Relaxed crystal structures

MgGeSb2 (I-42d), relaxed in r2SCAN+rVV10:
{"group": "I-42d", "cell": {"a": 6.41, "c": 12.089}, "sites": [["Mg", "4a", 0, 0, 0], ["Ge", "4b", 0, 0, 0.5], ["Sb", "8d", 0.2717, 0.25, 0.125]]}

MgZnS2 (P-4m2), relaxed in r2SCAN+rVV10:
{"group": "P-4m2", "cell": {"a": 3.887, "c": 5.532}, "sites": [["Mg", "1a", 0, 0, 0], ["Zn", "1c", 0.5, 0.5, 0.5], ["S", "2g", 0, 0.5, 0.2628]]}

MgCdO2 (R-3m), relaxed in r2SCAN+rVV10:
{"group": "R-3m", "cell": {"a": 3.128, "c": 15.677}, "sites": [["Mg", "3a", 0, 0, 0], ["Cd", "3b", 0, 0, 0.5], ["O", "6c", 0, 0, 0.2605]]}

CdO (Fm-3m), relaxed in r2SCAN+rVV10:
{"group": "Fm-3m", "cell": {"a": 4.687}, "sites": [["Cd", "4a", 0, 0, 0], ["O", "4b", 0.5, 0.5, 0.5]]}

MgTiN2 (R-3m), relaxed in r2SCAN+rVV10:
{"group": "R-3m", "cell": {"a": 3.005, "c": 14.907}, "sites": [["Mg", "3a", 0, 0, 0], ["Ti", "3b", 0, 0, 0.5], ["N", "6c", 0, 0, 0.2432]]}

MgHgSe2 (Pmn21), relaxed in r2SCAN+rVV10:
{"group": "Pmn2_1", "cell": {"a": 4.28, "b": 8.49, "c": 6.04}, "sites": [["Mg", "2a", 0, 0.1226, 0], ["Hg", "2a", 0, 0.6329, 0.0058], ["Se", "2a", 0, 0.3696, 0.2439], ["Se", "2a", 0, 0.8865, 0.266]]}

MgHgSe2 (I-42d), relaxed in r2SCAN+rVV10:
{"group": "I-42d", "cell": {"a": 6.01, "c": 12.147}, "sites": [["Mg", "4a", 0, 0, 0], ["Hg", "4b", 0, 0, 0.5], ["Se", "8d", 0.2347, 0.25, 0.125]]}

MgZnS2 (Pna21), relaxed in r2SCAN+rVV10:
{"group": "Pna2_1", "cell": {"a": 6.751, "b": 7.817, "c": 6.343}, "sites": [["Mg", "4a", 0.0871, 0.6235, 0], ["Zn", "4a", 0.0803, 0.1258, 0.0022], ["S", "4a", 0.0741, 0.1183, 0.3702], ["S", "4a", 0.0909, 0.6322, 0.3856]]}
